Relaxed surfaces of NdNiMg2 (Cmcm)

Miller indices refer to the conventional cell with roughly a = 4.1 Å, b = 10.2 Å, c = 8.2 Å. A slab's termination, or an adsorbate's site, needn't be the most stable one. Unless it was free, the lattice is the bulk crystal's, which may come from another functional.

A (010) slab (8 Mg, 4 Nd and 4 Ni atoms), relaxed in RPBE:
16
Lattice="4.1976 0 0 0 8.4036 0 0 0 24.541" pbc="T T F"
Nd 0 2.101 7.782
Mg 2.099 4.764 8.656
Mg 2.099 7.841 8.656
Ni 2.099 2.101 9.613
Ni 0 6.303 9.611
Mg 0 0.464 10.662
Mg 0 3.738 10.662
Nd 2.099 6.303 11.639
Nd 2.099 2.101 12.902
Mg 0 4.666 13.879
Mg 0 7.94 13.879
Ni 0 2.101 14.93
Ni 2.099 6.303 14.929
Mg 2.099 0.562 15.885
Mg 2.099 3.639 15.885
Nd 0 6.303 16.759

A (010) slab with N added as an adsorbate (16 Mg, 1 N, 8 Nd and 8 Ni atoms), relaxed in RPBE with the first 18 atoms held:
33
Lattice="8.3951 0 0 0 8.4036 0 0 0 24.541" pbc="T T F"
Nd 0 2.101 6.532
Nd 4.198 2.101 6.532
Mg 2.099 4.764 7.406
Mg 6.296 4.764 7.406
Mg 2.099 7.841 7.406
Mg 6.296 7.841 7.406
Ni 2.099 2.101 8.363
Ni 6.296 2.101 8.363
Ni 0 6.303 8.361
Ni 4.198 6.303 8.361
Mg 0 0.464 9.412
Mg 4.198 0.464 9.412
Mg 0 3.738 9.412
Mg 4.198 3.738 9.412
Nd 2.099 6.303 10.389
Nd 6.296 6.303 10.389
Nd 2.099 2.101 11.652
Nd 6.296 2.101 11.652
Mg 4.198 4.617 12.566
Mg 0 7.86 12.64
Mg 4.198 7.918 12.628
Mg 0 4.629 12.665
Ni 2.182 6.2 13.562
Ni 6.214 6.199 13.562
Ni 4.198 2.069 13.679
Ni 0 1.972 13.837
Mg 2.141 0.487 14.634
Mg 6.254 0.487 14.635
Mg 2.112 3.626 14.576
Mg 6.284 3.626 14.576
N 0 0.275 14.702
Nd 4.198 6.203 15.441
Nd 0 6.564 15.498

A (010) slab with N added as an adsorbate (16 Mg, 1 N, 8 Nd and 8 Ni atoms), relaxed in RPBE with the first 18 atoms held:
33
Lattice="8.3951 0 0 0 8.4036 0 0 0 24.541" pbc="T T F"
Nd 0 2.101 6.532
Nd 4.198 2.101 6.532
Mg 2.099 4.764 7.406
Mg 6.296 4.764 7.406
Mg 2.099 7.841 7.406
Mg 6.296 7.841 7.406
Ni 2.099 2.101 8.363
Ni 6.296 2.101 8.363
Ni 0 6.303 8.361
Ni 4.198 6.303 8.361
Mg 0 0.464 9.412
Mg 4.198 0.464 9.412
Mg 0 3.738 9.412
Mg 4.198 3.738 9.412
Nd 2.099 6.303 10.389
Nd 6.296 6.303 10.389
Nd 2.099 2.101 11.652
Nd 6.296 2.101 11.652
Mg 0.017 4.701 12.651
Mg 4.18 4.701 12.651
Mg 0.019 7.919 12.651
Mg 4.179 7.919 12.651
Ni 2.099 6.251 13.611
Ni 6.296 6.332 13.614
Ni 0.007 2.103 13.665
Ni 4.191 2.103 13.665
Mg 6.296 0.522 14.639
Mg 2.099 3.621 14.607
Mg 6.296 3.624 14.583
Mg 2.099 0.584 14.703
N 2.099 7.105 15.527
Nd 0.04 6.288 15.668
Nd 4.158 6.288 15.668
